Relaxed structures: amorphous SiO2/HfO2 with an oxide layer of 50% Al and 50% Ti

Each slab has the added oxide between SiO2 below and HfO2 above. Learned potentials melted, quenched and relaxed it. DFT then relaxed only its middle, for up to 12 steps.

A slab (Al4Hf24O110Si24Ti4), relaxed in r2SCAN:
166
Lattice="10.5 0 0 0 10.5 0 0 0 29" pbc="T T F"
O 6.674 5.241 5.476
O 9.338 4.465 5.617
O 5.724 2.921 5.72
O 8.583 6.984 5.706
O 5.652 0.36 5.85
O 3.814 4.537 5.931
O 0.122 8.522 5.948
O 7.84 9.416 5.944
O 0.932 2.723 5.993
Si 8.158 5.497 6.106
O 5.369 8.294 6.096
O 1.144 0.239 6.191
Si 5.435 4.437 6.175
O 3.397 1.702 6.284
O 3.029 6.829 6.312
Si 9.041 8.372 6.362
Si 5.002 1.686 6.466
Si 6.322 9.556 6.51
Si 0.051 3.935 6.571
Si 1.845 1.586 6.693
O 1.177 5.092 6.793
O 2.973 9.179 6.837
Si 1.333 9.261 6.795
Si 2.759 5.348 6.894
Si 4.019 7.942 6.928
O 5.596 4.886 7.737
O 8.157 5.403 7.733
O 5.412 1.902 8.011
O 9.838 3.473 7.965
O 8.956 8.503 7.984
O 6.14 9.698 8.128
O 1.737 1.59 8.313
O 4.577 7.365 8.365
O 0.969 8.95 8.351
O 3.217 5.222 8.477
Si 8.679 4.283 8.784
Si 4.744 5.787 8.79
O 9.903 0.354 9.046
Si 9.995 9.21 8.996
O 7.448 3.324 9.242
Si 6.159 2.335 9.404
Si 0.765 1.145 9.549
Si 5.904 9.998 9.674
O 9.562 5.077 9.869
O 6.612 0.916 10.032
O 4.305 9.961 9.978
O 5.188 5.785 10.316
O 1.692 0.137 10.442
O 0.208 2.351 10.461
O 5.124 2.933 10.515
O 9.899 8.599 10.482
O 6.712 8.964 10.608
O 7.635 6.026 11.146
Si 3.146 10.303 11.072
Si 9.086 5.376 11.374
Si 6.107 6.001 11.624
O 3.626 1.13 11.831
Si 10.444 2.972 11.93
Si 4.569 2.437 11.974
Si 9.787 8.134 12.016
O 9.095 3.907 12.063
O 9.976 6.521 12.101
O 3.018 9.065 12.131
O 1.113 4.044 12.23
Si 6.79 8.732 12.203
O 5.859 7.412 12.429
O 8.341 8.528 12.63
O 3.607 3.519 12.675
O 5.922 4.856 12.694
O 5.768 1.975 12.983
O 2.321 6.33 12.994
O 0.408 8.819 13.002
O 10.416 1.821 13.052
O 6.215 9.928 13.094
Ti 2.316 4.503 13.477
Ti 2.405 7.997 13.473
Si 5.852 0.713 13.998
Al 5.557 5.088 14.331
O 4.41 0.45 14.704
O 3.807 5.02 14.746
Al 0.317 9.475 14.671
O 1.033 3.808 14.936
O 3.689 7.955 14.859
Hf 10.428 1.984 15.008
O 1.438 0.307 15.074
O 6.897 0.983 15.229
O 8.849 3.069 15.222
O 1.213 8.058 15.201
O 5.854 3.634 15.282
O 9.425 10.313 15.251
O 6.127 6.276 15.441
Al 5.255 7.726 15.699
O 6.44 8.931 15.808
Ti 3.085 0.732 15.873
O 2.9 2.493 16.029
Hf 7.314 2.755 16.34
Hf 4.164 3.892 16.402
Hf 7.867 9.937 16.503
Hf 2.432 7.296 16.612
O 2.329 5.337 16.776
Ti 0.82 4.244 16.869
O 0.341 2.364 17.091
O 9.969 5.35 17.068
O 4.339 7.691 17.296
O 8.342 1.27 17.395
O 8.885 8.269 17.498
O 3.522 0.423 17.582
O 5.458 2.542 17.561
O 7.502 4.313 17.806
Hf 8.343 6.273 17.963
O 4.379 4.735 18.19
O 1.451 7.834 18.163
O 6.487 10.353 18.412
O 0.542 10.431 18.701
O 1.602 3.765 18.753
Hf 4.869 0.948 18.992
Hf 0.643 1.846 18.996
O 6.495 6.454 18.984
Hf 6.02 4.087 19.149
Hf 10.33 8.503 19.068
Hf 4.903 7.704 19.238
Hf 7.986 0.952 19.339
Al 3.06 4.47 19.436
O 9.334 6.589 19.567
O 9.396 2.427 19.666
O 4.23 9.595 19.742
O 6.597 2.303 19.762
O 3.928 2.83 19.767
O 3.621 6.254 19.808
O 8.854 9.714 19.842
O 0.077 0.973 21.374
O 5.325 0.965 21.369
O 0.07 4.482 21.371
O 5.319 4.468 21.364
O 0.078 7.987 21.381
O 5.327 7.963 21.372
O 2.796 0.971 21.566
O 8.046 0.972 21.57
O 2.79 4.471 21.557
O 8.042 4.477 21.564
O 2.796 7.974 21.569
O 8.048 7.976 21.576
Hf 3.906 2.722 21.846
Hf 3.91 6.22 21.847
Hf 9.156 2.726 21.851
Hf 9.16 6.226 21.86
Hf 3.912 9.722 21.853
Hf 9.164 9.726 21.865
Hf 1.323 0.975 22.959
Hf 6.572 0.969 22.957
Hf 1.322 4.475 22.954
Hf 6.568 4.47 22.952
Hf 1.328 7.976 22.964
Hf 6.573 7.969 22.96
O 0.022 2.733 23.325
O 5.271 2.721 23.323
O 0.029 6.23 23.334
O 5.275 6.214 23.326
O 0.028 9.734 23.345
O 5.276 9.718 23.33
O 2.466 2.725 23.376
O 7.713 2.723 23.376
O 2.472 6.22 23.375
O 7.718 6.219 23.385
O 2.471 9.726 23.381
O 7.718 9.723 23.387

A slab (Al4Hf24O110Si24Ti4), relaxed in r2SCAN:
166
Lattice="10.5 0 0 0 10.5 0 0 0 29" pbc="T T F"
O 9.456 5.36 5.448
O 4.896 7.964 5.443
O 6.75 5.894 5.469
O 4.37 0.25 5.744
O 0.571 7.324 5.744
O 1.628 4.806 5.83
O 2.514 9.02 5.845
O 4.18 5.397 5.902
Si 5.356 6.507 6.063
O 6.089 2.103 6.21
O 3.513 2.834 6.189
Si 0.357 5.767 6.183
Si 4.083 9.208 6.168
O 0.042 10.028 6.198
Si 8.049 5.33 6.274
Si 1.043 8.726 6.404
Si 3.06 4.377 6.502
Si 4.574 1.642 6.562
O 7.927 3.803 6.783
O 8.487 1.21 6.98
Si 7.349 2.369 7.191
Si 9.803 0.37 7.402
O 8.207 6.273 7.595
O 5.62 6.753 7.645
O 4.476 9.098 7.749
O 0.142 5.611 7.804
O 1.114 8.47 7.997
O 0.369 1.413 8.106
O 2.906 4.525 8.126
O 4.504 1.344 8.167
O 9.441 9.755 8.531
Si 4.758 7.742 8.583
O 6.78 2.412 8.727
Si 9.351 6.058 8.709
O 3.315 7.041 8.749
Si 0.017 8.71 9.154
Si 3.18 5.562 9.291
Si 5.487 1.673 9.406
O 9.646 7.413 9.485
Si 0.497 1.585 9.804
O 9.101 5.034 9.921
O 0.375 3.177 10.019
O 5.474 8.161 9.955
O 4.567 5.211 10.063
O 5.811 0.3 10.176
O 1.926 1.088 10.393
O 2.026 5.559 10.386
O 4.816 2.671 10.509
O 0.679 9.142 10.52
Si 5.113 9.486 10.837
O 9.924 0.926 10.919
O 3.497 9.588 10.878
Si 9.952 4.132 10.952
Si 4.798 4.109 11.194
Si 2.515 0.154 11.595
O 8.253 9.125 11.571
O 8.87 3.313 11.802
Ti 9.976 9.416 11.92
Si 1.952 5.376 11.973
O 6.085 4.407 12.075
O 0.461 4.781 12.094
O 3.423 4.374 12.288
O 5.637 9.289 12.339
O 3.47 1.095 12.525
Ti 9.456 1.809 12.649
O 1.472 10.014 12.71
O 2.206 6.651 12.887
O 10.118 7.851 12.903
O 6.892 6.801 13.006
Ti 7.173 8.596 12.967
O 0.477 2.109 13.398
Si 6.495 5.307 13.387
O 9.511 0.014 13.458
Si 3.849 4.286 14.038
Ti 0.929 7.46 14.015
Si 3.873 1.291 14.079
O 7.79 4.66 14.092
O 8.171 2.009 14.213
O 4.456 2.809 14.176
O 5.088 5.302 14.239
O 4.976 0.277 14.604
Hf 0.835 0.365 14.551
O 7.528 9.352 14.555
O 2.45 4.497 14.706
Al 8.289 0.379 15.129
O 2.583 1.137 15.059
Si 8.207 3.445 15.067
O 0.277 6.299 15.192
O 0.693 8.876 15.27
O 9.635 3.586 15.835
O 9.901 0.827 15.897
Al 1.678 5.355 16.054
O 2.811 6.759 16.121
O 7.064 3.354 16.168
Al 5.464 10.412 16.186
O 7.093 0.51 16.506
Hf 10.411 7.775 16.958
O 4.768 9.111 17.135
O 1.75 3.794 17.207
Hf 10.341 2.405 17.29
O 4.831 1.089 17.493
O 4.84 3.619 17.63
O 0.867 6.076 17.554
O 1.523 1.208 17.699
Hf 6.588 2.348 17.743
O 8.399 6.61 17.679
Hf 3.457 7.629 17.724
O 5.304 6.59 17.824
O 9.3 9.175 17.803
O 1.469 8.64 17.897
Hf 3.199 2.468 17.987
O 8.61 1.789 18.082
Al 6.875 7.36 18.278
O 10.156 3.79 18.859
O 6.779 9.002 18.929
O 6.931 3.908 19.034
Hf 8.457 10.462 19.02
Hf 1.392 4.965 19.131
Hf 5.038 4.986 19.095
Hf 8.614 5.152 19.14
Hf 5.026 10.14 19.103
Hf 1.644 10.243 19.131
O 3.195 6.258 19.347
O 3.412 9.025 19.383
O 6.622 1.021 19.548
O 3.122 3.747 19.474
O 10.316 0.57 19.644
O 3.288 1.04 19.571
O 10.268 6.229 19.736
O 6.827 6.295 19.707
O 1.511 5.071 21.259
O 5.018 5.072 21.261
O 8.512 5.068 21.262
O 1.511 10.32 21.258
O 5.021 10.321 21.26
O 8.512 10.319 21.263
O 1.511 2.344 21.451
O 5.013 2.346 21.453
O 8.511 2.344 21.459
O 1.513 7.595 21.45
O 5.016 7.596 21.454
O 8.514 7.594 21.456
Hf 3.263 1.232 21.742
Hf 6.762 1.228 21.747
Hf 10.261 1.229 21.745
Hf 3.264 6.481 21.742
Hf 6.764 6.479 21.746
Hf 10.262 6.48 21.744
Hf 1.512 3.815 22.84
Hf 5.013 3.815 22.843
Hf 8.512 3.815 22.846
Hf 1.515 9.065 22.841
Hf 5.017 9.065 22.843
Hf 8.515 9.064 22.845
O 3.262 5.107 23.212
O 6.762 5.105 23.219
O 10.261 5.107 23.216
O 3.264 10.358 23.211
O 6.763 10.355 23.221
O 10.263 10.357 23.218
O 3.261 2.667 23.266
O 6.76 2.665 23.273
O 10.263 2.667 23.27
O 3.264 7.918 23.268
O 6.764 7.914 23.272
O 10.266 7.917 23.268

A slab (Al4Hf24O110Si24Ti4), relaxed in r2SCAN:
166
Lattice="10.5 0 0 0 10.5 0 0 0 29" pbc="T T F"
O 3.771 7.743 5.398
O 9.585 5.311 5.502
O 9.465 2.635 5.625
O 9.933 0.17 5.676
O 1.26 6.575 5.675
O 5.697 9.625 5.679
O 1.648 9.165 5.776
O 7.476 1.032 6.039
Si 2.315 7.725 6.095
O 9.752 8.157 6.055
Si 10.224 6.617 6.24
O 6.062 6.858 6.17
Si 5.131 8.196 6.185
Si 9.016 1.282 6.393
O 4.958 1.707 6.376
Si 9.757 3.975 6.43
Si 0.182 9.459 6.392
Si 6.038 0.501 6.502
O 5.662 4.224 6.744
O 0.708 3.971 7.147
Si 4.71 3.021 7.314
O 3.136 3.356 7.342
Si 5.891 5.716 7.344
O 8.655 4.036 7.619
O 2.402 7.455 7.705
O 9.818 6.382 7.811
O 4.741 8.423 7.756
O 9.345 1.273 8.013
O 0.458 9.829 7.968
O 6.136 0.165 8.062
Si 1.774 3.389 8.212
O 4.539 5.926 8.235
O 7.151 5.95 8.332
Si 8.667 5.42 8.452
Si 3.788 7.325 8.512
O 1.317 1.88 8.643
Si 0.189 0.711 8.802
O 5.104 2.772 8.858
O 1.89 4.283 9.522
Si 5.79 0.115 9.615
O 4.216 0.542 9.958
O 9.036 5.184 10.008
O 3.439 7.466 10.066
O 6.741 1.319 10.245
O 6.064 9.18 10.223
Si 5.972 2.761 10.283
O 10.367 0.459 10.383
O 6.824 4.068 10.686
Si 2.167 3.924 11.064
Si 7.863 5.266 11.137
O 7.316 6.758 11.088
Si 3.804 1.365 11.309
O 2.482 2.337 11.264
Al 6.223 8.004 11.434
O 4.928 2.536 11.52
O 3.262 5.121 11.458
Si 3.565 6.724 11.49
Si 10.357 10.399 11.92
O 0.921 4.366 11.99
O 9.116 9.313 12.103
O 4.92 7.14 12.164
O 1.272 9.756 12.23
O 3.827 0.205 12.455
O 2.387 7.306 12.508
O 8.432 5.051 12.654
O 6.534 9.17 12.87
O 10.045 0.992 13.137
Ti 1.535 5.632 13.15
Al 2.382 8.993 13.294
Si 8.116 8.976 13.334
Al 5.112 10.145 13.524
Si 8.925 5.976 13.896
O 0.023 6.211 13.915
O 8.241 7.457 13.85
O 2.747 4.824 14.084
O 3.978 9.029 14.323
O 5.626 1.012 14.396
Si 9.218 0.972 14.543
O 8.358 10.061 14.506
O 8.449 2.371 14.723
O 1.54 8.781 14.846
O 6.13 3.717 15.029
O 8.639 5.171 15.29
Si 5.366 2.252 15.355
Hf 4.154 4.91 15.506
O 3.898 2.846 15.551
Ti 7.827 3.625 15.879
O 9.964 0.698 15.979
O 5.589 6.198 15.974
O 2.863 6.557 16.012
Hf 3.315 8.627 16.206
Hf 0.29 9.313 16.286
O 9.689 7.738 16.555
O 6.227 1.917 16.726
O 2.223 10.384 16.726
O 8.559 2.748 17.443
O 4.763 9.857 17.454
O 4.003 4.786 17.578
O 7.574 4.977 17.572
O 1.534 8.13 17.567
O 0.541 5.353 17.803
Hf 9.185 6.323 17.827
O 0.746 2.194 17.867
Hf 5.861 6.201 17.92
O 4.139 7.502 17.893
O 7.428 7.544 17.865
Al 9.472 1.258 17.96
Hf 2.389 6.174 17.997
O 3.977 1.797 18.085
O 7.78 0.159 18.232
Ti 5.855 0.781 18.161
Ti 2.274 1.082 18.153
O 10.406 10.199 18.304
Hf 7.714 3.585 19.211
Hf 4.12 3.478 19.263
Hf 0.589 3.683 19.278
Hf 7.529 8.897 19.297
O 5.845 4.667 19.362
Hf 0.863 8.826 19.37
Hf 4.237 8.888 19.352
O 2.497 10.082 19.396
O 2.4 4.685 19.459
O 9.297 4.801 19.514
O 9.471 7.712 19.536
O 6.01 2.154 19.605
O 9.373 2.129 19.703
O 5.846 10.045 19.716
O 2.306 2.238 19.822
O 2.394 7.424 19.788
O 5.869 7.512 19.773
O 0.645 3.358 21.395
O 4.15 3.357 21.389
O 7.649 3.358 21.392
O 0.65 8.608 21.405
O 4.152 8.609 21.406
O 7.653 8.612 21.407
O 0.649 0.831 21.593
O 4.149 0.83 21.592
O 7.649 0.83 21.6
O 0.651 6.083 21.593
O 4.151 6.083 21.589
O 7.65 6.085 21.594
Hf 2.399 1.947 21.876
Hf 5.899 1.946 21.877
Hf 9.399 1.948 21.881
Hf 2.401 7.2 21.886
Hf 5.9 7.2 21.886
Hf 9.401 7.201 21.887
Hf 0.649 4.611 22.979
Hf 4.149 4.61 22.974
Hf 7.648 4.61 22.978
Hf 0.649 9.865 22.988
Hf 4.149 9.864 22.989
Hf 7.649 9.862 22.992
O 2.401 3.318 23.345
O 5.898 3.316 23.346
O 2.399 0.514 23.41
O 5.896 0.511 23.413
O 9.4 0.513 23.414
O 9.396 3.318 23.353
O 2.401 5.758 23.407
O 5.897 5.757 23.407
O 9.399 5.758 23.407
O 2.399 8.57 23.36
O 5.901 8.568 23.361
O 9.402 8.57 23.363

A slab (Al4Hf24O110Si24Ti4), relaxed in r2SCAN:
166
Lattice="10.5 0 0 0 10.5 0 0 0 29" pbc="T T F"
O 0.125 0.099 5.351
O 0.422 7.996 5.408
O 2.744 9.601 5.558
O 8.546 9.056 5.654
O 8.246 1.367 5.775
Si 1.164 9.407 5.816
O 8.871 6.288 5.918
O 7.656 3.997 5.959
Si 9.131 0.048 6.057
Si 9.46 7.758 6.138
O 4.395 0.877 6.508
O 6.388 6.367 6.495
O 4.925 8.612 6.572
Si 7.702 5.45 6.694
Si 3.871 9.848 6.742
Si 7.792 2.586 6.765
O 3.899 6.18 7.215
O 3.931 3.467 7.319
Si 5.206 7.167 7.255
O 6.352 2.299 7.418
O 1.158 9.436 7.428
Si 4.771 2.083 7.551
O 9.299 10.493 7.687
O 9.624 7.905 7.774
O 8.867 2.793 7.976
Si 3.706 4.853 8.151
Si 10.282 9.322 8.234
O 7.91 5.144 8.299
O 3.472 9.816 8.33
O 2.251 5.004 8.849
O 5.641 7.363 8.82
O 4.45 1.598 9.064
Si 8.786 3.986 9.087
O 4.783 5.038 9.374
O 10.205 4.628 9.468
Si 3.638 0.307 9.572
O 0.067 9.311 9.812
Si 1.218 4.704 10.032
Si 5.368 6.372 10.097
O 2.265 0.748 10.283
O 8.099 3.341 10.426
O 4.585 9.993 10.547
O 1.556 3.257 10.65
O 1.523 5.899 11.052
O 6.576 5.987 11.092
O 4.381 7.342 11.144
Si 9.975 9.004 11.27
Si 1.874 1.871 11.386
O 8.767 10.043 11.495
O 6.811 1.19 11.613
O 9.475 7.472 11.594
Si 4.802 8.896 11.655
Si 7.574 2.622 11.797
O 4.113 4.746 11.884
O 6.377 8.988 11.975
O 0.572 1.387 12.189
Si 7.363 10.275 12.236
O 3.13 2.07 12.41
O 6.459 3.663 12.431
Hf 2.828 6.134 12.502
O 0.543 8.943 12.55
Si 6.741 5.292 12.561
O 8.744 2.318 12.866
O 3.844 9.279 12.89
Si 10.267 7.543 13.065
Ti 3.948 3.484 13.168
O 8.163 5.465 13.235
Si 10.247 2.072 13.428
O 0.829 6.372 13.434
O 5.661 5.927 13.643
O 2.616 4.562 13.802
O 7.489 10.339 13.84
O 0.367 3.433 13.905
O 3.217 7.192 14.24
O 9.245 7.735 14.289
Al 0.908 4.937 14.558
Ti 3.616 8.835 14.645
O 10.396 0.988 14.673
O 4.719 2.839 14.778
Al 8.596 6.184 14.758
Si 5.661 6.471 15.18
O 5.439 8.111 15.178
O 4.626 10.461 15.268
O 9.877 5.334 15.505
Hf 6.61 9.94 15.509
O 2.087 9.396 15.742
Ti 1.201 0.534 15.844
O 7.163 6.217 15.847
Ti 4.565 1.669 16.084
O 2.332 1.952 16.131
O 1.718 5.546 16.056
O 4.718 5.629 16.131
O 6.473 1.24 16.359
Al 3.187 5.7 16.931
Al 0.202 5.792 17.019
O 7.537 9.001 16.992
O 0.732 0.447 17.606
O 0.27 4.046 17.746
O 3.379 0.112 17.813
O 4.85 2.369 17.808
O 9.132 6.451 17.791
O 0.853 7.332 17.847
O 3.416 7.329 17.766
O 3.024 4.195 17.925
O 8.566 0.707 17.969
Hf 1.708 2.661 18.033
O 7.821 3.823 18.013
Hf 7.264 5.758 18.035
Hf 2.046 9.006 18.102
Hf 7.027 1.945 18.334
Si 7.171 9.084 18.556
O 6.338 7.678 18.8
O 5.495 5.354 18.931
O 6.165 10.331 18.881
Hf 9.841 0.482 19.394
Hf 4.366 0.598 19.44
O 0.351 2.247 19.513
Hf 4.374 3.792 19.473
Hf 9.557 3.972 19.46
Hf 4.42 7.132 19.497
Hf 10.023 7.273 19.481
O 0.545 9.214 19.527
O 8.381 9.05 19.685
O 2.964 2.178 19.779
O 3.357 9.035 19.823
O 0.265 5.546 19.903
O 8.167 5.643 19.926
O 5.681 2.213 19.967
O 8.367 2.15 19.982
O 3.269 5.611 20.034
O 4.231 0.376 21.57
O 9.483 0.377 21.582
O 4.231 3.883 21.575
O 9.482 3.879 21.583
O 4.23 7.375 21.572
O 9.483 7.374 21.582
O 1.704 0.375 21.768
O 6.955 0.377 21.772
O 1.701 3.879 21.762
O 6.956 3.877 21.772
O 1.7 7.373 21.768
O 6.955 7.377 21.774
Hf 2.82 2.128 22.05
Hf 8.073 2.127 22.062
Hf 2.821 5.627 22.055
Hf 8.073 5.629 22.066
Hf 2.819 9.125 22.052
Hf 8.071 9.127 22.064
Hf 0.238 0.375 23.163
Hf 5.481 0.375 23.156
Hf 0.239 3.876 23.163
Hf 5.485 3.877 23.159
Hf 0.236 7.374 23.166
Hf 5.48 7.376 23.16
O 4.188 2.128 23.524
O 9.443 2.127 23.537
O 4.187 5.635 23.533
O 9.44 5.632 23.542
O 4.188 9.128 23.525
O 9.444 9.128 23.535
O 1.385 2.129 23.579
O 6.629 2.127 23.584
O 1.385 5.622 23.586
O 6.628 5.625 23.588
O 1.386 9.123 23.585
O 6.63 9.127 23.588

A slab (Al4Hf24O110Si24Ti4), relaxed in r2SCAN:
166
Lattice="10.5 0 0 0 10.5 0 0 0 29" pbc="T T F"
O 7.008 1.477 5.397
O 7.602 4.289 5.43
O 7.91 9.407 5.483
O 3.692 1.853 5.597
O 3.615 4.779 5.698
O 8.846 6.849 5.656
O 2.352 7.379 5.773
O 5.194 10.15 5.801
O 0.074 8.82 6.006
Si 6.789 10.482 6.042
O 2.514 9.981 6.099
Si 7.038 2.917 6.167
Si 9.007 8.393 6.208
Si 7.943 5.652 6.303
Si 3.836 0.393 6.351
Si 3.943 3.288 6.352
Si 2.973 6.073 6.52
Si 1.629 8.667 6.494
O 6.534 6.389 6.615
O 5.534 3.272 6.708
O 8.116 2.613 7.333
O 1.665 5.462 7.271
O 4.109 6.675 7.526
O 2.869 3.189 7.582
O 8.678 5.124 7.667
O 6.96 10.434 7.662
O 8.649 8.45 7.807
O 0.127 3.354 7.885
Si 5.672 6.67 7.946
O 3.984 0.674 7.957
Si 1.584 4.051 8.05
O 1.655 8.47 8.12
Si 9.042 3.619 8.181
O 6.181 8.06 8.642
Si 7.398 9.168 8.583
O 5.913 5.393 8.914
Si 3.76 0.568 9.567
O 1.829 4.223 9.641
O 8.722 3.375 9.706
Si 1.939 8.588 9.752
O 2.664 1.695 9.918
O 3.207 9.602 9.899
O 7.718 9.766 10.018
O 4.339 3.704 10.338
Si 5.406 4.92 10.385
O 2.442 7.171 10.422
Si 2.787 3.206 10.456
O 5.018 0.867 10.613
O 0.726 9.097 10.689
Si 8.345 4.225 10.988
O 9.183 5.615 11.03
O 6.754 4.454 11.14
O 4.729 6.13 11.193
O 7.732 7.659 11.533
Si 7.686 9.272 11.551
Si 3.325 6.743 11.721
O 2.235 3.152 11.953
Si 5.655 0.69 12.101
O 8.837 3.36 12.227
Si 8.822 6.692 12.167
O 6.223 9.65 12.187
Al 0.07 9.289 12.292
O 8.929 9.861 12.329
O 6.96 1.592 12.431
O 3.703 8.074 12.573
O 2.583 5.649 12.692
O 10.157 7.455 12.82
Si 2.344 4.115 13.242
Si 7.904 2.592 13.294
O 4.666 0.68 13.395
O 8.287 5.972 13.516
O 0.84 10.233 13.553
O 0.841 4.035 13.942
Ti 4.7 8.867 13.863
O 3.513 3.518 14.143
O 6.943 3.563 14.124
O 6.076 7.808 14.238
O 9.153 2.177 14.303
Ti 10.002 6.555 14.637
Al 4.156 1.968 14.653
Al 7.555 4.978 14.838
Si 10.215 3.308 14.882
Ti 1.129 0.489 15.145
O 2.749 1.004 15.121
O 3.606 8.529 15.208
O 9.34 4.671 15.317
O 1.111 6.673 15.38
O 8.968 7.736 15.403
Ti 7.123 7.886 15.812
O 5.313 2.187 15.91
O 0.472 2.35 15.97
Al 2.154 7.979 15.957
O 6.722 5.887 16.069
O 1.08 9.389 16.126
O 6.463 9.49 16.207
O 2.187 7.538 17.671
O 7.356 7.672 17.739
Hf 5.647 2.395 17.778
O 1.926 4.184 17.845
O 4.65 4.3 17.848
O 4.58 0.531 17.936
O 9.898 0.557 17.9
O 1.856 0.773 17.901
O 9.973 4.295 17.943
O 4.896 7.645 17.977
O 10.139 7.657 18.012
Hf 0.716 2.482 18.147
Hf 6.031 5.83 18.128
O 7.128 3.824 18.236
Hf 0.732 9.487 18.19
Hf 5.987 9.522 18.206
Hf 0.819 5.914 18.255
O 7.06 1.008 18.359
Hf 8.649 0.548 19.432
Hf 3.262 0.691 19.417
Hf 3.329 4.177 19.391
Hf 8.656 4.282 19.415
Hf 3.457 7.661 19.398
Hf 8.635 7.669 19.379
O 7.464 5.968 19.575
O 2.202 9.355 19.558
O 7.468 9.351 19.611
O 2.079 2.475 19.69
O 2.19 5.968 19.688
O 4.653 2.436 19.77
O 9.693 2.418 19.781
O 4.727 5.896 19.869
O 9.987 5.923 19.89
O 4.697 9.402 19.907
O 9.965 9.413 19.896
O 3.533 0.675 21.545
O 8.783 0.658 21.545
O 3.534 4.169 21.539
O 8.783 4.159 21.539
O 3.533 7.677 21.542
O 8.783 7.662 21.543
O 0.812 0.668 21.741
O 6.062 0.666 21.738
O 0.812 4.166 21.741
O 6.062 4.166 21.735
O 0.81 7.671 21.742
O 6.062 7.669 21.737
Hf 4.947 2.417 22.024
Hf 10.198 2.416 22.026
Hf 4.95 5.918 22.02
Hf 10.2 5.915 22.026
Hf 4.946 9.418 22.027
Hf 10.196 9.418 22.029
Hf 2.283 0.671 23.132
Hf 7.532 0.661 23.129
Hf 2.288 4.169 23.127
Hf 7.535 4.161 23.125
Hf 2.285 7.672 23.129
Hf 7.533 7.662 23.128
O 3.581 2.424 23.5
O 8.827 2.41 23.497
O 3.583 5.921 23.493
O 6.39 5.915 23.549
O 8.832 5.906 23.498
O 3.578 9.422 23.502
O 8.827 9.407 23.503
O 1.137 2.421 23.557
O 6.386 2.414 23.552
O 1.143 5.92 23.552
O 1.136 9.423 23.558
O 6.385 9.414 23.555
